Relaxed point defects in Ti4MoC4 (I4/m)

Each is one defect in a periodic cell, named by the atoms that it adds and removes. Nearby atoms may have rearranged, and its site needn't be the most stable one. Unless it was free, the lattice is the bulk crystal's, which may come from another functional.

Fe in place of one Ti atom (C32FeMo8Ti31), relaxed in PBEsol:
72
Lattice="-6.7513 6.7513 0 -6.7513 -6.7513 0 6.7513 0 8.6106" pbc="T T T"
Mo -6.745 -6.703 0
C -7.424 -4.721 0
Fe -5.574 -4.141 0
Ti -8.032 -2.647 0
C -6.08 -2.045 0
Ti -4.093 -1.29 0
Ti -10.881 -1.231 0
C -8.759 -0.656 0
C -2.005 -0.661 0
Mo -6.733 -0.022 0
C -11.503 0.735 0
C -4.731 0.655 0
Ti -9.383 1.291 0
Ti -2.623 1.297 0
C -7.398 1.992 0
Ti -5.464 2.648 0
Ti -8.034 4.111 0
C -6.092 4.752 0
Ti -4.664 -6.007 2.139
C -5.38 -4.035 2.094
Mo -3.382 -3.385 2.116
C -8.109 -2.715 2.142
Ti -6.014 -2.106 2.135
C -4.042 -1.37 2.141
C -9.47 1.36 2.141
Ti -0.718 2.093 2.139
C -4.042 5.393 2.148
C -1.362 -2.715 2.153
Ti -8.848 -0.733 2.151
Ti -2.093 -0.735 2.153
Ti -4.653 0.731 2.155
C -2.71 1.365 2.158
Ti -7.478 2.091 2.155
C -5.388 2.711 2.159
Mo -3.379 3.377 2.157
Ti -6.024 4.657 2.151
Ti -2.642 -5.47 4.298
Ti -5.465 -4.11 4.286
Ti -1.282 -2.648 4.311
C -6.09 -2.016 4.292
C 0.661 -2.016 4.318
Ti -4.109 -1.288 4.301
C -8.767 -0.667 4.305
C -2.015 -0.667 4.305
Mo -6.752 -0.006 4.304
Mo -0.001 -0.006 4.306
C -4.737 0.658 4.312
C 2.014 0.658 4.298
Ti -2.642 1.281 4.312
C -7.412 2.01 4.311
C -0.66 2.01 4.3
Ti -5.465 2.642 4.325
Ti -1.282 4.104 4.3
Ti -4.109 5.463 4.309
C -2.71 -5.386 6.452
Ti -0.718 -4.658 6.471
Mo -3.379 -3.374 6.454
C -1.357 -2.715 6.469
Ti -6.024 -2.094 6.459
Ti 0.737 -2.106 6.476
C -4.042 -1.359 6.463
C 2.709 -1.37 6.469
Ti -2.097 -0.733 6.46
Ti -4.664 0.744 6.471
Ti 2.099 0.731 6.456
C -2.719 1.36 6.47
Ti -0.726 2.091 6.456
C -5.38 2.716 6.517
C 1.364 2.711 6.452
Mo -3.382 3.366 6.494
C -1.362 4.036 6.457
Ti -2.093 6.017 6.457

Fe in place of one Mo atom (C32FeMo7Ti32, net moment 1.6 μB), relaxed in PBEsol:
72
Lattice="-6.7513 6.7513 0 -6.7513 -6.7513 0 6.7513 0 8.6106" pbc="T T T"
C -7.391 -4.802 0
Ti -5.479 -4.139 0
Ti -8.029 -2.657 0
C -6.08 -2.014 0
Ti -10.89 -1.272 0
Ti -4.094 -1.277 0
C -8.765 -0.672 0
C -1.95 -0.64 0
Mo -6.751 0 0
Fe 0 0 0
C -11.553 0.64 0
C -4.737 0.672 0
Ti -9.409 1.277 0
Ti -2.613 1.272 0
C -7.423 2.014 0
Ti -5.474 2.657 0
Ti -8.023 4.139 0
C -6.111 4.802 0
C -5.393 -4.048 2.145
C -8.113 -2.721 2.143
C -1.358 -2.703 2.145
Ti -6.017 -2.098 2.148
C -4.03 -1.362 2.143
Ti -8.849 -0.735 2.148
Ti -4.653 0.735 2.148
C -9.473 1.362 2.143
C -2.703 1.358 2.145
Ti -7.486 2.098 2.148
C -5.39 2.721 2.143
C -4.048 5.393 2.145
Ti -4.67 -6.027 2.155
Mo -3.376 -3.376 2.161
Ti -2.082 -0.724 2.155
Ti -0.724 2.082 2.155
Mo -3.376 3.376 2.161
Ti -6.027 4.67 2.155
Ti -2.647 -5.468 4.302
Ti -5.468 -4.105 4.308
Ti -1.283 -2.647 4.308
C -6.088 -2.013 4.299
C 0.663 -2.013 4.312
Ti -4.105 -1.283 4.302
C -8.764 -0.663 4.299
C -2.013 -0.663 4.312
Mo -6.751 0 4.291
Mo 0 0 4.32
C -4.738 0.663 4.299
C 2.013 0.663 4.312
Ti -2.647 1.283 4.308
C -7.414 2.013 4.299
C -0.663 2.013 4.312
Ti -5.468 2.647 4.302
Ti -1.283 4.105 4.302
Ti -4.105 5.468 4.308
Mo -3.376 -3.376 6.449
Mo -3.376 3.376 6.449
C -2.703 -5.393 6.465
Ti -0.724 -4.67 6.456
C -1.362 -2.721 6.467
Ti -6.027 -2.082 6.456
Ti 0.735 -2.098 6.463
C -4.048 -1.358 6.465
C 2.721 -1.362 6.467
Ti -2.098 -0.735 6.463
Ti -4.67 0.724 6.456
Ti 2.098 0.735 6.463
C -2.721 1.362 6.467
Ti -0.735 2.098 6.463
C -5.393 2.703 6.465
C 1.362 2.721 6.467
C -1.358 4.048 6.465
Ti -2.082 6.027 6.456

Fe in place of one C atom (C31FeMo8Ti32), relaxed in PBEsol:
72
Lattice="-6.7513 6.7513 0 -6.7513 -6.7513 0 6.7513 0 8.6106" pbc="T T T"
C -7.436 -4.732 0
Ti -5.426 -4.159 0
Ti -8.857 -3 0
Fe -7.058 -1.997 0
Ti -10.887 -1.253 0
Ti -4.033 -1.296 0
C -8.717 -0.748 0
C -2.022 -0.708 0
Mo -6.676 0.185 0
C -11.486 0.691 0
C -4.705 0.667 0
Ti -2.642 1.209 0
Ti -9.362 1.266 0
C -7.392 2.067 0
Ti -5.376 2.719 0
Ti -8.016 4.103 0
C -6.075 4.746 0
Mo -6.756 6.74 0
C -5.368 -4.038 2.145
C -8.059 -2.699 2.071
C -4.021 -1.361 2.146
Ti -8.809 -0.735 2.125
C -9.433 1.363 2.143
Ti -0.7 2.104 2.138
Ti -4.629 -6.023 2.159
Mo -3.365 -3.373 2.164
C -1.341 -2.708 2.164
Ti -5.974 -2.073 2.226
Ti -2.06 -0.728 2.162
Ti -4.633 0.726 2.159
C -2.692 1.349 2.17
Ti -7.452 2.112 2.158
C -5.37 2.721 2.16
Mo -3.372 3.369 2.218
Ti -6.006 4.673 2.162
C -4.028 5.403 2.165
Ti -2.614 -5.468 4.298
Ti -5.441 -4.108 4.3
Ti -1.265 -2.639 4.318
C -6.063 -2.008 4.311
C 0.688 -2.008 4.3
Ti -4.07 -1.273 4.315
C -8.734 -0.658 4.293
C -1.983 -0.658 4.318
Mo -6.73 0.006 4.309
Mo 0.022 0.006 4.302
C -4.71 0.669 4.309
C 2.041 0.669 4.302
Ti -2.614 1.283 4.312
C -7.387 2.019 4.309
C -0.636 2.019 4.301
Ti -5.441 2.644 4.311
Ti -1.265 4.112 4.293
Ti -4.07 5.478 4.295
C -2.692 -5.402 6.44
Mo -3.372 -3.382 6.392
Ti -6.006 -2.078 6.448
Ti 0.777 -2.073 6.385
C -4.028 -1.348 6.446
Mo -3.365 3.378 6.447
C -1.341 4.043 6.447
Ti -2.06 6.023 6.449
Ti -0.7 -4.647 6.472
C -1.308 -2.699 6.539
C 2.73 -1.361 6.465
Ti -2.057 -0.735 6.485
Ti -4.629 0.728 6.452
Ti 2.119 0.726 6.452
C -2.681 1.363 6.468
Ti -0.701 2.112 6.453
C -5.368 2.713 6.466
C 1.382 2.721 6.45
